Relaxed surfaces of Ta3Mo2Bi2 (I4/mmm)

Miller indices refer to the conventional cell with roughly a = 3.2 Å, c = 25.9 Å. A slab's termination, or an adsorbate's site, needn't be the most stable one. Unless it was free, the lattice is the bulk crystal's, which may come from another functional.

A (001) slab (2 Bi, 2 Mo and 3 Ta atoms), relaxed in r2SCAN:
7
Lattice="3.3224 0 0 0 3.3224 0 0 0 24.9073" pbc="T T F"
Bi 0 0 7.405
Ta 1.661 1.661 9.456
Mo 0 0 10.842
Ta 1.661 1.661 12.454
Mo 0 0 14.065
Ta 1.661 1.661 15.452
Bi 0 0 17.503

A (001) slab with H added as an adsorbate (8 Bi, 1 H, 8 Mo and 12 Ta atoms), relaxed in r2SCAN with the first 16 atoms held:
29
Lattice="6.6448 0 0 0 6.6448 0 0 0 24.9073" pbc="T T F"
Bi 0 0 6.155
Bi 3.322 0 6.155
Bi 0 3.322 6.155
Bi 3.322 3.322 6.155
Ta 1.661 1.661 8.206
Ta 4.984 1.661 8.206
Ta 1.661 4.984 8.206
Ta 4.984 4.984 8.206
Mo 0 0 9.592
Mo 3.322 0 9.592
Mo 0 3.322 9.592
Mo 3.322 3.322 9.592
Ta 1.661 1.661 11.204
Ta 4.984 1.661 11.204
Ta 1.661 4.984 11.204
Ta 4.984 4.984 11.204
Mo 0.002 0.002 12.816
Mo 3.321 0.002 12.816
Mo 0.002 3.321 12.816
Mo 3.321 3.321 12.816
Ta 4.984 4.984 14.139
Ta 4.984 1.661 14.209
Ta 1.661 4.984 14.209
Ta 1.661 1.661 14.3
H 1.662 1.661 16.112
Bi 3.373 3.373 16.221
Bi 6.594 3.373 16.22
Bi 3.373 6.594 16.221
Bi 6.594 6.594 16.22
